Relaxed structures: R3m InGaZnO4(11-20) on P3221 SiO2(10-10)

2 cells of InGaZnO4(11-20) on 4 of SiO2(10-10), with [2-201] along [1-210]; the film is strained by +3.9% and +2.8% in the plane and −2.9% along its normal. The learned potential PET-MAD placed the film on the substrate, for up to three pairs of terminations. DFT then relaxed up to 6 Å on each side of the interface, with the rest of the substrate held and the rest of the film rigid, and the same atoms of each slab alone.

The strained slab of R3m InGaZnO4(11-20) alone (22 Ga, 22 In, 88 O and 22 Zn atoms), relaxed in r2SCAN+rVV10:
154
Lattice="-9.748 0 0 -4.874 -10.7655 0 0 0 30.24" pbc="T T F"
O -9.665 -5.442 7.034
O -7.228 -0.059 7.034
O -6.228 -6.862 7.12
O -12.601 -6.679 7.135
O -3.791 -1.479 7.121
O -10.164 -1.296 7.135
O -9.819 -9.564 7.151
O -7.382 -4.181 7.151
In -12.027 -8.717 7.273
Ga -7.856 -5.975 7.301
In -9.59 -3.334 7.273
Ga -5.419 -0.593 7.301
Zn -4.581 -5.945 7.417
Zn -2.144 -0.562 7.417
O -7.259 -9.758 8.6
O -13.806 -9.043 8.603
Zn -5.954 -8.221 8.621
In -11.17 -5.855 8.6
O -4.822 -4.376 8.6
O -11.37 -3.66 8.603
Zn -3.517 -2.838 8.621
In -8.733 -0.473 8.6
Ga -9.088 -8.871 8.696
Ga -6.651 -3.489 8.696
O -8.312 -7.146 8.768
O -5.875 -1.763 8.768
O -10.901 -7.986 8.919
O -8.464 -2.604 8.919
O -12.184 -10.704 10.288
O -9.476 -9.871 10.306
In -12.454 -8.479 10.327
O -6.041 -7.034 10.279
O -2.869 -6.251 10.296
Ga -7.936 -6.185 10.335
Zn -4.725 -5.508 10.336
O -9.747 -5.322 10.288
O -7.039 -4.488 10.306
In -10.017 -3.096 10.327
O -3.604 -1.651 10.279
O -0.431 -0.868 10.296
Ga -5.499 -0.803 10.335
Zn -2.287 -0.125 10.336
O -7.293 -9.677 11.906
O -4.071 -8.961 11.905
Ga -9.153 -8.894 11.905
Zn -5.939 -8.191 11.906
O -10.974 -8.052 11.906
O -8.345 -7.142 11.905
In -11.177 -5.806 11.905
O -4.856 -4.295 11.906
O -1.634 -3.578 11.905
Ga -6.716 -3.511 11.905
Zn -3.502 -2.808 11.906
O -8.537 -2.669 11.906
O -5.908 -1.76 11.905
In -8.74 -0.423 11.905
O -12.192 -10.743 13.514
O -9.564 -9.834 13.513
In -12.396 -8.498 13.513
O -6.075 -6.986 13.514
O -2.853 -6.27 13.513
Ga -7.935 -6.202 13.513
Zn -4.721 -5.5 13.514
O -9.755 -5.36 13.514
O -7.127 -4.451 13.513
In -9.959 -3.115 13.513
O -3.638 -1.603 13.514
O -0.416 -0.887 13.513
Ga -5.498 -0.82 13.513
Zn -2.284 -0.117 13.514
O -7.293 -9.677 15.122
O -4.071 -8.961 15.121
Ga -9.153 -8.894 15.121
Zn -5.939 -8.191 15.122
O -10.974 -8.052 15.121
O -8.345 -7.142 15.121
In -11.177 -5.806 15.121
O -4.856 -4.295 15.122
O -1.634 -3.578 15.121
Ga -6.716 -3.511 15.121
Zn -3.502 -2.808 15.122
O -8.537 -2.669 15.121
O -5.908 -1.76 15.121
In -8.74 -0.423 15.121
O -12.192 -10.743 16.729
O -9.564 -9.834 16.728
In -12.396 -8.498 16.728
O -6.075 -6.986 16.73
O -2.853 -6.27 16.729
Ga -7.935 -6.202 16.728
Zn -4.721 -5.5 16.73
O -9.755 -5.36 16.729
O -7.127 -4.451 16.728
In -9.959 -3.115 16.728
O -3.638 -1.603 16.73
O -0.416 -0.887 16.729
Ga -5.498 -0.82 16.728
Zn -2.284 -0.117 16.73
O -7.293 -9.677 18.338
O -4.071 -8.961 18.336
Ga -9.153 -8.894 18.336
Zn -5.939 -8.191 18.337
O -10.974 -8.052 18.337
O -8.345 -7.142 18.336
In -11.177 -5.806 18.336
O -4.856 -4.295 18.338
O -1.634 -3.578 18.336
Ga -6.716 -3.511 18.336
Zn -3.502 -2.808 18.337
O -8.537 -2.669 18.337
O -5.908 -1.76 18.336
In -8.74 -0.423 18.336
O -9.475 -9.87 19.937
In -12.452 -8.48 19.917
O -2.874 -6.253 19.943
Ga -7.934 -6.186 19.909
Zn -4.735 -5.507 19.907
O -7.038 -4.488 19.937
In -10.015 -3.097 19.917
O -0.437 -0.87 19.943
Ga -5.497 -0.803 19.909
Zn -2.298 -0.124 19.907
O -12.182 -10.706 19.952
O -6.041 -7.041 19.966
O -9.745 -5.323 19.952
O -3.604 -1.658 19.966
O -10.897 -7.984 21.32
O -8.46 -2.601 21.32
O -8.308 -7.147 21.477
O -5.871 -1.764 21.477
O -7.261 -9.765 21.649
O -13.811 -9.046 21.635
Ga -9.086 -8.872 21.55
Zn -5.963 -8.219 21.627
In -11.17 -5.857 21.646
O -4.824 -4.382 21.649
O -11.374 -3.663 21.635
Ga -6.649 -3.489 21.55
Zn -3.527 -2.836 21.627
In -8.733 -0.474 21.646
Zn -4.584 -5.948 22.839
Zn -2.147 -0.565 22.839
Ga -7.856 -5.977 22.948
Ga -5.419 -0.595 22.948
In -12.022 -8.723 22.972
In -9.585 -3.34 22.972
O -9.829 -9.556 23.099
O -6.23 -6.866 23.131
O -12.6 -6.68 23.11
O -7.392 -4.173 23.099
O -3.793 -1.484 23.131
O -10.163 -1.297 23.11
O -9.668 -5.444 23.22
O -7.231 -0.061 23.22

The interface (22 Ga, 22 In, 208 O, 60 Si and 22 Zn atoms), relaxed in r2SCAN+rVV10:
334
Lattice="-9.748 0 0 -4.874 -10.7655 0 0 0 51.2" pbc="T T F"
O -8.764 -6.82 6.738
O -3.89 -6.82 6.738
O -8.764 -1.437 6.738
O -3.89 -1.437 6.738
O -11.87 -10.005 6.976
O -6.995 -10.005 6.976
O -6.995 -4.622 6.976
O -2.122 -4.622 6.976
Si -8.28 -5.601 7.527
Si -3.406 -5.601 7.527
Si -8.28 -0.218 7.527
Si -3.406 -0.218 7.527
Si -10.784 -9.182 7.745
Si -5.91 -9.182 7.745
Si -10.784 -3.799 7.745
Si -5.91 -3.799 7.745
O -9.342 -9.734 7.834
O -4.468 -9.734 7.834
O -9.342 -4.351 7.834
O -4.468 -4.351 7.834
O -11.064 -7.964 8.689
O -6.19 -7.964 8.689
O -6.19 -2.581 8.689
O -1.316 -2.581 8.689
O -7.778 -5.902 9.092
O -2.904 -5.902 9.092
O -7.778 -0.52 9.092
O -2.904 -0.52 9.092
Si -11.986 -7.179 9.787
Si -7.112 -7.179 9.787
Si -7.112 -1.796 9.787
Si -2.238 -1.796 9.787
O -12.996 -8.296 10.362
O -8.122 -8.296 10.362
O -8.122 -2.913 10.362
O -3.248 -2.913 10.362
O -11.05 -6.605 10.973
O -6.176 -6.605 10.973
O -6.176 -1.223 10.973
O -1.302 -1.223 10.973
O -10.09 -9.585 11.496
O -5.216 -9.585 11.496
O -10.09 -4.202 11.496
O -5.216 -4.202 11.496
Si -13.493 -8.963 11.741
Si -8.619 -8.963 11.741
Si -8.619 -3.581 11.741
Si -3.745 -3.581 11.741
Si -11.053 -5.383 12.042
Si -6.179 -5.383 12.042
Si -6.179 0 12.042
Si -1.305 0 12.042
O -12.53 -10.161 12.268
O -7.656 -10.161 12.268
O -7.656 -4.779 12.268
O -2.782 -4.779 12.268
O -8.641 -7.781 12.836
O -3.767 -7.781 12.836
O -8.641 -2.398 12.836
O -3.767 -2.398 12.836
O -10.51 -5.987 13.434
O -5.636 -5.987 13.434
O -5.636 -0.604 13.434
O -0.762 -0.604 13.434
Si -9.575 -7.177 14.003
Si -4.701 -7.177 14.003
Si -9.575 -1.794 14.003
Si -4.701 -1.794 14.003
O -10.51 -8.367 14.571
O -5.636 -8.367 14.571
O -10.51 -2.984 14.571
O -5.636 -2.984 14.571
O -8.641 -6.573 15.169
O -3.767 -6.573 15.169
O -8.641 -1.19 15.169
O -3.767 -1.19 15.169
O -12.53 -9.575 15.737
O -7.656 -9.575 15.737
O -7.656 -4.193 15.737
O -2.782 -4.193 15.737
Si -11.053 -8.971 15.963
Si -6.179 -8.971 15.963
Si -11.053 -3.588 15.963
Si -6.179 -3.588 15.963
Si -8.616 -5.383 16.263
Si -3.742 -5.383 16.263
Si -8.616 0 16.263
Si -3.742 0 16.263
O -10.093 -10.161 16.489
O -5.219 -10.161 16.489
O -10.093 -4.779 16.489
O -5.219 -4.779 16.489
O -11.078 -7.781 17.057
O -6.204 -7.781 17.057
O -6.204 -2.398 17.057
O -1.33 -2.398 17.057
O -8.073 -5.987 17.655
O -3.199 -5.987 17.655
O -8.073 -0.604 17.655
O -3.199 -0.604 17.655
Si -12.012 -7.177 18.224
Si -7.138 -7.177 18.224
Si -7.138 -1.794 18.224
Si -2.264 -1.794 18.224
O -12.947 -8.367 18.792
O -8.073 -8.367 18.792
O -8.073 -2.984 18.792
O -3.199 -2.984 18.792
O -11.078 -6.573 19.39
O -6.204 -6.573 19.39
O -6.204 -1.19 19.39
O -1.33 -1.19 19.39
O -10.093 -9.575 19.958
O -5.219 -9.575 19.958
O -10.093 -4.193 19.958
O -5.219 -4.193 19.958
Si -13.49 -8.971 20.184
Si -8.616 -8.971 20.184
Si -8.616 -3.588 20.184
Si -3.742 -3.588 20.184
Si -11.053 -5.383 20.484
Si -6.179 -5.383 20.484
Si -6.179 0 20.484
Si -1.305 0 20.484
O -12.53 -10.161 20.71
O -7.656 -10.161 20.71
O -7.656 -4.779 20.71
O -2.782 -4.779 20.71
O -8.641 -7.781 21.278
O -3.767 -7.781 21.278
O -8.641 -2.398 21.278
O -3.767 -2.398 21.278
O -10.51 -5.959 21.883
O -5.623 -6.018 21.871
O -5.627 -0.592 21.882
O -0.745 -0.577 21.874
Si -9.541 -7.129 22.422
Si -4.646 -1.75 22.438
Si -4.697 -7.197 22.498
Si -9.549 -1.751 22.458
O -10.412 -8.36 22.966
O -5.501 -2.968 23.034
O -10.531 -2.85 23.129
O -5.696 -8.251 23.276
O -8.578 -6.479 23.534
O -3.632 -1.107 23.524
O -3.696 -6.644 23.64
O -8.603 -1.112 23.584
O -12.488 -9.486 23.99
O -7.604 -4.031 24.024
O -2.756 -4.291 24.102
Si -10.995 -8.982 24.316
Si -11.094 -3.587 24.442
Si -6.084 -3.596 24.39
Si -8.545 -5.227 24.548
O -7.572 -9.643 24.622
Si -13.363 -10.672 24.659
Si -6.115 -8.937 24.691
Si -3.694 -5.446 24.736
O -10.103 -10.226 24.838
O -5.238 -4.929 24.811
Si -3.755 -0.092 24.769
O -10.028 -4.71 24.891
O -5.084 -10.12 25.049
O -10.915 -7.835 25.453
O -5.996 -2.429 25.507
O -1.647 -2.594 25.698
O -6.158 -7.85 25.949
O -7.881 -5.747 25.903
O -7.726 -0.463 25.937
O -2.997 -6.106 26.098
O -3.616 -0.984 26.137
Si -11.996 -7.508 26.61
Si -3.006 -2.458 26.604
Si -6.958 -1.694 26.615
O -13.046 -8.682 26.739
O -3.865 -3.789 26.743
Si -7.225 -6.921 26.776
O -8.053 -2.787 27.036
O -8.417 -7.831 27.363
O -6.164 -1.152 27.942
O -11.207 -7.258 28.044
O -6.651 -6 28.015
Zn -3.353 -5.144 28.017
O -2.662 -2.186 28.168
Zn -4.59 -0.186 28.264
In -4.477 -8.755 28.368
Ga -9.479 -6.759 28.391
In -7.44 -4.063 28.422
O -9.608 -0.137 28.369
O -7.63 -10.359 28.592
Ga -1.464 -0.892 28.644
O -9.414 -4.96 28.685
O -4.09 -6.703 28.769
O -2.395 -4.521 29.808
O -5.643 -3.933 29.806
O -9.799 -9.868 29.93
Ga -7.876 -9.11 29.924
O -6.037 -8.376 29.886
Ga -10.296 -3.833 29.916
Zn -3.769 -3.099 29.92
In -8.265 -0.748 29.898
O -12.913 -9.336 29.996
O -8.734 -7.415 30.007
In -5.695 -6.173 29.954
O -8.401 -2.897 29.958
Zn -11.187 -8.505 30.052
O -1.125 -2.019 30.143
O -3.652 -1.862 31.445
O -10.981 -7.21 31.515
Ga -9.081 -6.416 31.54
Zn -12.319 -5.721 31.462
O -7.231 -5.601 31.464
In -7.004 -3.355 31.517
O -6.838 -1.135 31.502
Zn -4.994 -0.326 31.509
O -7.489 -10.083 31.561
In -4.623 -8.773 31.551
O -4.387 -6.55 31.644
O -9.905 -4.702 31.57
Ga -1.753 -1.029 31.587
O -9.692 -0.176 31.569
O -9.733 -9.908 33.138
O -12.955 -9.192 33.136
Ga -7.873 -9.124 33.136
Zn -11.087 -8.422 33.137
O -6.052 -8.282 33.137
O -8.681 -7.373 33.136
In -5.849 -6.037 33.136
O -2.422 -4.525 33.138
O -5.644 -3.809 33.136
Ga -10.31 -3.742 33.136
Zn -3.776 -3.039 33.137
O -8.489 -2.899 33.137
O -1.37 -1.99 33.136
In -8.286 -0.654 33.136
O -7.462 -10.064 34.744
In -4.631 -8.728 34.744
O -10.951 -7.217 34.745
O -4.425 -6.5 34.744
Ga -9.091 -6.433 34.744
Zn -12.305 -5.73 34.745
O -7.271 -5.591 34.745
O -9.899 -4.682 34.744
In -7.068 -3.345 34.744
O -3.64 -1.834 34.745
O -6.862 -1.117 34.744
Ga -1.78 -1.05 34.744
Zn -4.995 -0.347 34.745
O -9.708 -0.208 34.745
O -9.733 -9.908 36.353
O -12.955 -9.192 36.352
Ga -7.873 -9.124 36.352
Zn -11.087 -8.422 36.353
O -6.052 -8.282 36.352
O -8.681 -7.373 36.352
In -5.849 -6.037 36.352
O -2.422 -4.525 36.353
O -5.644 -3.809 36.352
Ga -10.31 -3.742 36.352
Zn -3.776 -3.039 36.353
O -8.489 -2.899 36.352
O -1.37 -1.99 36.352
In -8.286 -0.654 36.352
O -7.462 -10.064 37.959
In -4.631 -8.728 37.959
O -10.951 -7.217 37.961
O -4.425 -6.5 37.959
Ga -9.091 -6.433 37.959
Zn -12.305 -5.73 37.961
O -7.271 -5.591 37.96
O -9.899 -4.682 37.959
In -7.068 -3.345 37.959
O -3.64 -1.834 37.961
O -6.862 -1.117 37.959
Ga -1.78 -1.05 37.959
Zn -4.995 -0.347 37.961
O -9.708 -0.208 37.96
O -9.733 -9.908 39.569
O -12.955 -9.192 39.567
Ga -7.873 -9.124 39.567
Zn -11.087 -8.422 39.568
O -6.052 -8.282 39.568
O -8.681 -7.373 39.567
In -5.849 -6.037 39.567
O -2.422 -4.525 39.569
O -5.644 -3.809 39.567
Ga -10.31 -3.742 39.567
Zn -3.776 -3.039 39.568
O -8.489 -2.899 39.568
O -1.37 -1.99 39.567
In -8.286 -0.654 39.567
In -4.574 -8.71 41.148
Ga -9.092 -6.416 41.139
Zn -12.291 -5.738 41.138
In -7.011 -3.328 41.148
Ga -1.781 -1.034 41.139
Zn -4.98 -0.355 41.138
O -7.551 -10.101 41.168
O -10.985 -7.272 41.197
O -4.404 -6.484 41.174
O -7.281 -5.553 41.183
O -9.988 -4.718 41.168
O -3.674 -1.889 41.197
O -6.841 -1.101 41.174
O -9.718 -0.171 41.183
O -6.13 -8.214 42.551
O -8.566 -2.832 42.551
O -8.718 -7.377 42.708
O -1.407 -1.994 42.708
Ga -7.94 -9.103 42.782
Ga -10.377 -3.72 42.782
O -9.765 -9.996 42.88
O -12.963 -9.277 42.866
Zn -11.063 -8.449 42.858
In -5.856 -6.088 42.877
O -2.454 -4.613 42.88
O -5.652 -3.894 42.866
Zn -3.752 -3.067 42.858
In -8.293 -0.705 42.877
Zn -12.442 -6.178 44.07
Zn -5.131 -0.796 44.07
In -5.004 -8.953 44.203
Ga -9.17 -6.208 44.179
In -7.441 -3.57 44.203
Ga -1.859 -0.825 44.179
O -7.197 -9.787 44.33
O -4.426 -6.911 44.341
O -9.634 -4.404 44.33
O -6.863 -1.528 44.341
O -10.796 -7.097 44.362
O -3.485 -1.714 44.362
O -7.358 -5.675 44.451
O -9.795 -0.292 44.451
